Relaxed structures: Cmm2 V2MoO8(010) on I4/mmm Rb2HgO2(101)

4 cells of V2MoO8(010) on 2 of Rb2HgO2(101), with [001] along [010]; the film is strained by +2.2% and +1.5% in the plane and −1.3% along its normal. The learned potential PET-MAD placed the film on the substrate, for up to three pairs of terminations. DFT then relaxed up to 6 Å on each side of the interface, with the rest of the substrate held and the rest of the film rigid, and the same atoms of each slab alone.

The interface (10 Hg, 12 Mo, 116 O, 20 Rb and 24 V atoms), relaxed in r2SCAN+rVV10:
182
Lattice="4.0872 0 0 0 14.8367 0 0 0 61.44" pbc="T T F"
Rb 4.082 0.159 6.906
Rb 2.038 7.577 6.906
O 0.002 2.613 7.835
O 2.046 10.032 7.835
Hg 0 4.538 8.114
Hg 2.043 11.956 8.114
O 4.08 6.493 8.471
O 2.037 13.911 8.471
Rb 2.042 1.712 9.53
Rb 4.086 9.13 9.53
Rb 2.042 6.256 10.752
Rb 4.086 13.674 10.752
O 4.084 1.475 11.604
O 2.041 8.893 11.604
Hg 0 3.378 12.1
Hg 2.044 10.796 12.1
O 0 5.285 12.646
O 2.044 12.703 12.646
Rb 2.044 0.521 13.407
Rb 0 7.939 13.407
Rb 2.044 5.109 14.721
Rb 0 12.527 14.721
O 0 0.345 15.482
O 2.044 7.763 15.482
Hg 0 2.252 16.029
Hg 2.044 9.67 16.029
O 0 4.159 16.575
O 2.044 11.577 16.575
Rb 0 6.813 17.336
Rb 2.044 14.232 17.336
Rb 2.044 3.983 18.651
Rb 0 11.401 18.651
O 2.044 6.637 19.411
O 0 14.055 19.411
Hg 0 1.126 19.958
Hg 2.044 8.544 19.958
O 0.033 3.006 20.506
O 2.029 10.461 20.451
Rb 4.075 5.57 21.23
Rb 2.049 13.491 21.52
Rb 4.054 10.228 22.367
Rb 2.129 2.479 22.462
O 3.993 0.058 23.189
O 2.006 4.948 23.398
Hg 1.99 6.9 23.628
O 1.968 8.863 23.696
Hg 0.66 0.573 24.906
Rb 4.016 4.05 25.375
Rb 3.994 9.149 25.538
O 1.633 1.441 26.492
O 1.962 4.657 26.984
O 1.794 7.439 27.244
O 1.684 10.407 27.304
O 1.649 13.582 27.294
V 2.018 0.413 27.865
O 3.622 0.405 27.889
O 3.677 12.011 27.921
V 2.082 12.021 28.02
V 2.15 5.756 28.152
V 2.077 8.857 28.185
O 3.761 5.963 28.308
O 3.679 8.985 28.272
O 1.678 0.844 29.586
O 1.759 4.875 29.739
O 1.731 12.051 29.701
O 1.633 8.408 29.798
Mo 2 0.766 31.484
O 3.7 0.818 31.476
O 1.656 2.708 31.456
Mo 2.042 4.455 31.511
O 3.745 4.491 31.548
O 1.673 13.851 31.549
O 1.729 6.449 31.643
Mo 2.087 8.158 31.616
O 3.785 8.235 31.582
O 1.748 10.169 31.595
Mo 2.08 11.895 31.593
O 3.782 11.965 31.559
O 1.711 0.979 33.404
O 1.711 4.688 33.404
O 1.711 8.397 33.404
O 1.711 12.106 33.404
V 2.143 0.909 35.119
O 3.717 1.108 35.096
V 2.143 4.618 35.119
O 3.717 4.817 35.096
V 2.143 8.327 35.119
O 3.717 8.526 35.096
V 2.143 12.036 35.119
O 3.717 12.235 35.096
O 1.81 2.859 35.501
O 1.81 6.568 35.501
O 1.81 10.277 35.501
O 1.81 13.986 35.501
O 1.814 1.004 37.077
O 1.814 4.713 37.077
O 1.814 8.423 37.077
O 1.814 12.132 37.077
V 2.146 2.758 37.448
V 2.146 6.467 37.448
V 2.146 10.176 37.448
V 2.146 13.885 37.448
O 3.721 2.954 37.471
O 3.721 6.664 37.471
O 3.721 10.373 37.471
O 3.721 14.082 37.471
O 1.713 2.837 39.171
O 1.713 6.546 39.171
O 1.713 10.255 39.171
O 1.713 13.965 39.171
O 1.728 0.933 41.029
Mo 2.083 2.658 41.021
O 3.765 2.822 41.025
O 1.728 4.642 41.029
Mo 2.083 6.367 41.021
O 3.765 6.531 41.025
O 1.728 8.351 41.029
Mo 2.083 10.077 41.021
O 3.765 10.24 41.025
O 1.728 12.06 41.029
Mo 2.083 13.786 41.021
O 3.765 13.949 41.025
O 1.711 2.833 42.879
O 1.711 6.543 42.879
O 1.711 10.252 42.879
O 1.711 13.961 42.879
V 2.143 2.763 44.594
O 3.717 2.962 44.571
V 2.143 6.472 44.594
O 3.717 6.672 44.571
V 2.143 10.181 44.594
O 3.717 10.381 44.571
V 2.143 13.891 44.594
O 3.717 14.09 44.571
O 1.81 1.004 44.976
O 1.81 4.713 44.976
O 1.81 8.422 44.976
O 1.81 12.132 44.976
O 1.814 2.859 46.552
O 1.814 6.568 46.552
O 1.814 10.277 46.552
O 1.814 13.986 46.552
V 2.146 0.903 46.923
O 3.721 1.1 46.946
V 2.146 4.612 46.923
O 3.721 4.809 46.946
V 2.146 8.321 46.923
O 3.721 8.518 46.946
V 2.146 12.031 46.923
O 3.721 12.227 46.946
O 1.713 0.983 48.646
O 1.713 4.692 48.646
O 1.713 8.401 48.646
O 1.713 12.11 48.646
Mo 2.083 0.811 50.499
O 3.771 0.879 50.501
O 1.73 2.779 50.5
Mo 2.083 4.52 50.499
O 3.771 4.588 50.501
O 1.73 6.488 50.5
Mo 2.083 8.229 50.499
O 3.771 8.298 50.501
O 1.73 10.197 50.5
Mo 2.083 11.939 50.499
O 3.771 12.007 50.501
O 1.73 13.906 50.5
O 1.709 0.99 52.356
O 1.709 4.699 52.356
O 1.709 8.408 52.356
O 1.709 12.117 52.356
V 1.893 0.915 54.095
V 1.893 4.624 54.095
V 1.893 8.333 54.095
V 1.893 12.042 54.095
O 3.475 1.053 54.338
O 3.475 4.762 54.338
O 3.475 8.471 54.338
O 3.475 12.181 54.338
O 1.559 2.992 54.48
O 1.559 6.701 54.48
O 1.559 10.41 54.48
O 1.559 14.12 54.48

The strained slab of Cmm2 V2MoO8(010) alone (12 Mo, 96 O and 24 V atoms), relaxed in r2SCAN+rVV10:
132
Lattice="4.0872 0 0 0 14.8367 0 0 0 40.96" pbc="T T F"
O 2.099 4.591 6.751
O 1.848 7.479 7.03
O 1.737 10.652 7.133
O 1.696 13.98 7.177
O 3.486 1.123 7.288
V 1.929 0.755 7.636
O 3.703 12.32 7.677
V 2.234 5.771 7.809
V 2.167 8.953 7.811
O 3.758 9.088 7.848
V 2.111 12.212 7.776
O 3.834 5.984 8.094
O 1.769 0.906 9.282
O 1.847 4.925 9.512
O 1.792 8.629 9.528
O 1.781 12.216 9.468
O 1.717 2.789 11.168
Mo 2.115 4.6 11.242
O 3.804 0.975 11.263
O 3.818 4.601 11.317
Mo 2.16 8.301 11.327
O 3.86 8.377 11.327
Mo 2.149 12.038 11.343
O 3.849 12.124 11.312
O 1.749 14.034 11.304
Mo 2.106 0.941 11.356
O 1.816 6.578 11.366
O 1.826 10.322 11.378
O 1.804 1.116 13.171
O 1.804 4.825 13.171
O 1.804 8.535 13.171
O 1.804 12.244 13.171
V 2.236 1.046 14.886
O 3.81 1.245 14.863
V 2.236 4.755 14.886
O 3.81 4.955 14.863
V 2.236 8.464 14.886
O 3.81 8.664 14.863
V 2.236 12.174 14.886
O 3.81 12.373 14.863
O 1.903 2.996 15.268
O 1.903 6.705 15.268
O 1.903 10.414 15.268
O 1.903 14.124 15.268
O 1.907 1.142 16.844
O 1.907 4.851 16.844
O 1.907 8.56 16.844
O 1.907 12.269 16.844
V 2.239 2.895 17.215
O 3.814 3.092 17.238
V 2.239 6.604 17.215
O 3.814 6.801 17.238
V 2.239 10.313 17.215
O 3.814 10.51 17.238
V 2.239 14.023 17.215
O 3.814 14.219 17.238
O 1.806 2.974 18.938
O 1.806 6.684 18.938
O 1.806 10.393 18.938
O 1.806 14.102 18.938
O 1.821 1.07 20.796
Mo 2.175 2.796 20.788
O 3.858 2.959 20.792
O 1.821 4.779 20.796
Mo 2.175 6.505 20.788
O 3.858 6.668 20.792
O 1.821 8.489 20.796
Mo 2.175 10.214 20.788
O 3.858 10.377 20.792
O 1.821 12.198 20.796
Mo 2.175 13.923 20.788
O 3.858 14.086 20.792
O 1.804 2.971 22.646
O 1.804 6.68 22.646
O 1.804 10.389 22.646
O 1.804 14.098 22.646
O 3.81 3.1 24.338
O 3.81 6.809 24.338
O 3.81 10.518 24.338
O 3.81 14.227 24.338
V 2.236 2.901 24.362
V 2.236 6.61 24.362
V 2.236 10.319 24.362
V 2.236 14.028 24.362
O 1.903 1.141 24.744
O 1.903 4.851 24.744
O 1.903 8.56 24.744
O 1.903 12.269 24.744
O 1.907 2.996 26.32
O 1.907 6.705 26.32
O 1.907 10.415 26.32
O 1.907 14.124 26.32
V 2.239 1.04 26.691
O 3.814 1.237 26.713
V 2.239 4.75 26.691
O 3.814 4.947 26.713
V 2.239 8.459 26.691
O 3.814 8.656 26.713
V 2.239 12.168 26.691
O 3.814 12.365 26.713
O 1.806 1.12 28.414
O 1.806 4.829 28.414
O 1.806 8.538 28.414
O 1.806 12.247 28.414
Mo 2.175 0.949 30.267
O 3.864 1.017 30.269
O 1.823 2.916 30.268
Mo 2.175 4.658 30.267
O 3.864 4.726 30.269
O 1.823 6.625 30.268
Mo 2.175 8.367 30.267
O 3.864 8.435 30.269
O 1.823 10.334 30.268
Mo 2.175 12.076 30.267
O 3.864 12.144 30.269
O 1.823 14.043 30.268
O 1.802 1.127 32.123
O 1.802 4.836 32.123
O 1.802 8.545 32.123
O 1.802 12.255 32.123
V 1.986 1.052 33.862
V 1.986 4.761 33.862
V 1.986 8.47 33.862
V 1.986 12.18 33.862
O 3.568 1.19 34.105
O 3.568 4.899 34.105
O 3.568 8.609 34.105
O 3.568 12.318 34.105
O 1.652 3.13 34.247
O 1.652 6.839 34.247
O 1.652 10.548 34.247
O 1.652 14.257 34.247
